Relaxed surfaces of BiTi6C3HgCu (R3m)

Miller indices refer to the conventional cell with roughly a = 3.1 Å, c = 61.0 Å. A slab's termination, or an adsorbate's site, needn't be the most stable one. Unless it was free, the lattice is the bulk crystal's, which may come from another functional.

A (0001) slab (2 Bi, 6 C, 2 Cu, 2 Hg and 12 Ti atoms, net moment 1.8 μB), relaxed in r2SCAN with the first 18 atoms held:
24
Lattice="3.1561 0 0 0 5.4664 0 0 0 34.8509" pbc="T T F"
C 1.578 0.911 10.834
C 0 3.644 10.834
Ti 0 0 11.939
Ti 1.578 2.733 11.939
Hg 0 1.822 14.308
Hg 1.578 4.555 14.308
Ti 1.578 0.911 16.668
Ti 0 3.644 16.668
C 0 0 17.774
C 1.578 2.733 17.774
Ti 0 1.822 18.92
Ti 1.578 4.555 18.92
Cu 1.578 0.911 20.909
Cu 0 3.644 20.909
Ti 0 1.822 22.894
Ti 1.578 4.555 22.894
C 0 0 24.032
C 1.578 2.733 24.032
Bi 0 5.15 7.348
Ti 0 1.808 9.706
Ti 1.578 4.565 9.743
Ti 1.578 0.916 25.124
Ti 0 3.636 25.156
Bi 0 1.564 27.504

A (0001) slab with H added as an adsorbate (4 Bi, 12 C, 4 Cu, 1 H, 4 Hg and 24 Ti atoms, net moment 4.1 μB), relaxed in r2SCAN with the first 42 atoms held:
49
Lattice="3.1561 5.4664 0 -3.1561 5.4664 0 0 0 34.8509" pbc="T T F"
Bi 0 1.564 6.097
Bi 0 7.031 6.097
Ti 0 3.636 8.445
Ti 0 9.102 8.445
Ti -1.578 6.382 8.477
Ti 1.578 6.382 8.477
C 0 0 9.569
C -1.578 2.733 9.569
C 1.578 2.733 9.569
C 0 5.466 9.569
Ti 0 1.822 10.707
Ti -1.578 4.555 10.707
Ti 1.578 4.555 10.707
Ti 0 7.289 10.707
Cu 0 3.644 12.692
Cu -1.578 6.378 12.692
Cu 1.578 6.378 12.692
Cu 0 9.111 12.692
Ti 0 1.822 14.681
Ti -1.578 4.555 14.681
Ti 1.578 4.555 14.681
Ti 0 7.289 14.681
C 0 0 15.827
C -1.578 2.733 15.827
C 1.578 2.733 15.827
C 0 5.466 15.827
Ti 0 3.644 16.933
Ti -1.578 6.378 16.933
Ti 1.578 6.378 16.933
Ti 0 9.111 16.933
Hg 0 1.822 19.293
Hg -1.578 4.555 19.293
Hg 1.578 4.555 19.293
Hg 0 7.289 19.293
Ti 0 0 21.662
Ti -1.578 2.733 21.662
Ti 1.578 2.733 21.662
Ti 0 5.466 21.662
C 0 3.644 22.767
C -1.578 6.378 22.767
C 1.578 6.378 22.767
C 0 9.111 22.767
Ti 0.033 1.841 23.91
Ti 1.575 4.515 23.912
Ti -1.587 4.56 23.859
Ti -0.032 7.308 23.885
H -1.543 8.182 24.756
Bi 3.143 5.471 26.25
Bi -0.406 3.839 26.313

A (0001) slab with H added as an adsorbate (4 Bi, 12 C, 4 Cu, 1 H, 4 Hg and 24 Ti atoms, net moment 2.6 μB), relaxed in r2SCAN with the first 42 atoms held:
49
Lattice="3.1561 5.4664 0 -3.1561 5.4664 0 0 0 34.8509" pbc="T T F"
Bi 0 5.15 6.098
Bi 0 10.617 6.098
Ti 0 1.808 8.456
Ti -1.578 4.565 8.493
Ti 1.578 4.565 8.493
Ti 0 7.274 8.456
C 0 3.644 9.584
C -1.578 6.378 9.584
C 1.578 6.378 9.584
C 0 9.111 9.584
Ti 0 0 10.689
Ti -1.578 2.733 10.689
Ti 1.578 2.733 10.689
Ti 0 5.466 10.689
Hg 0 1.822 13.058
Hg -1.578 4.555 13.058
Hg 1.578 4.555 13.058
Hg 0 7.289 13.058
Ti 0 3.644 15.418
Ti -1.578 6.378 15.418
Ti 1.578 6.378 15.418
Ti 0 9.111 15.418
C 0 0 16.524
C -1.578 2.733 16.524
C 1.578 2.733 16.524
C 0 5.466 16.524
Ti 0 1.822 17.67
Ti -1.578 4.555 17.67
Ti 1.578 4.555 17.67
Ti 0 7.289 17.67
Cu 0 3.644 19.659
Cu -1.578 6.378 19.659
Cu 1.578 6.378 19.659
Cu 0 9.111 19.659
Ti 0 1.822 21.644
Ti -1.578 4.555 21.644
Ti 1.578 4.555 21.644
Ti 0 7.289 21.644
C 0 0 22.782
C -1.578 2.733 22.782
C 1.578 2.733 22.782
C 0 5.466 22.782
Ti -0.044 3.652 23.914
Ti -1.578 6.332 23.916
Ti 1.578 6.39 23.891
Ti 0.044 9.118 23.914
H -1.578 4.542 24.79
Bi 0.009 1.782 26.243
Bi -0.009 7.248 26.243

A (0001) slab (4 Bi, 12 C, 4 Cu, 4 Hg and 24 Ti atoms, net moment 4.1 μB), relaxed in r2SCAN with the first 42 atoms held:
48
Lattice="3.1561 5.4664 0 -3.1561 5.4664 0 0 0 34.8509" pbc="T T F"
Bi 0 1.564 6.097
Bi 0 7.031 6.097
Ti 0 3.636 8.445
Ti 0 9.102 8.445
Ti -1.578 6.382 8.477
Ti 1.578 6.382 8.477
C 0 0 9.569
C -1.578 2.733 9.569
C 1.578 2.733 9.569
C 0 5.466 9.569
Ti 0 1.822 10.707
Ti -1.578 4.555 10.707
Ti 1.578 4.555 10.707
Ti 0 7.289 10.707
Cu 0 3.644 12.692
Cu -1.578 6.378 12.692
Cu 1.578 6.378 12.692
Cu 0 9.111 12.692
Ti 0 1.822 14.681
Ti -1.578 4.555 14.681
Ti 1.578 4.555 14.681
Ti 0 7.289 14.681
C 0 0 15.827
C -1.578 2.733 15.827
C 1.578 2.733 15.827
C 0 5.466 15.827
Ti 0 3.644 16.933
Ti -1.578 6.378 16.933
Ti 1.578 6.378 16.933
Ti 0 9.111 16.933
Hg 0 1.822 19.293
Hg -1.578 4.555 19.293
Hg 1.578 4.555 19.293
Hg 0 7.289 19.293
Ti 0 0 21.662
Ti -1.578 2.733 21.662
Ti 1.578 2.733 21.662
Ti 0 5.466 21.662
C 0 3.644 22.767
C -1.578 6.378 22.767
C 1.578 6.378 22.767
C 0 9.111 22.767
Ti 0.002 1.821 23.876
Ti -1.58 4.556 23.877
Ti 1.58 4.554 23.877
Ti 0 7.289 23.897
Bi -0.002 3.643 26.225
Bi 3.146 5.481 26.217

A (0001) slab (4 Bi, 12 C, 4 Cu, 4 Hg and 24 Ti atoms, net moment 3.4 μB), relaxed in r2SCAN with the first 42 atoms held:
48
Lattice="3.1561 5.4664 0 -3.1561 5.4664 0 0 0 34.8509" pbc="T T F"
Bi 0 5.15 6.098
Bi 0 10.617 6.098
Ti 0 1.808 8.456
Ti -1.578 4.565 8.493
Ti 1.578 4.565 8.493
Ti 0 7.274 8.456
C 0 3.644 9.584
C -1.578 6.378 9.584
C 1.578 6.378 9.584
C 0 9.111 9.584
Ti 0 0 10.689
Ti -1.578 2.733 10.689
Ti 1.578 2.733 10.689
Ti 0 5.466 10.689
Hg 0 1.822 13.058
Hg -1.578 4.555 13.058
Hg 1.578 4.555 13.058
Hg 0 7.289 13.058
Ti 0 3.644 15.418
Ti -1.578 6.378 15.418
Ti 1.578 6.378 15.418
Ti 0 9.111 15.418
C 0 0 16.524
C -1.578 2.733 16.524
C 1.578 2.733 16.524
C 0 5.466 16.524
Ti 0 1.822 17.67
Ti -1.578 4.555 17.67
Ti 1.578 4.555 17.67
Ti 0 7.289 17.67
Cu 0 3.644 19.659
Cu -1.578 6.378 19.659
Cu 1.578 6.378 19.659
Cu 0 9.111 19.659
Ti 0 1.822 21.644
Ti -1.578 4.555 21.644
Ti 1.578 4.555 21.644
Ti 0 7.289 21.644
C 0 0 22.782
C -1.578 2.733 22.782
C 1.578 2.733 22.782
C 0 5.466 22.782
Ti -0.001 3.636 23.908
Ti -1.578 6.381 23.877
Ti 1.578 6.382 23.876
Ti 0.001 9.102 23.908
Bi 0.001 1.582 26.248
Bi -0.001 7.048 26.248
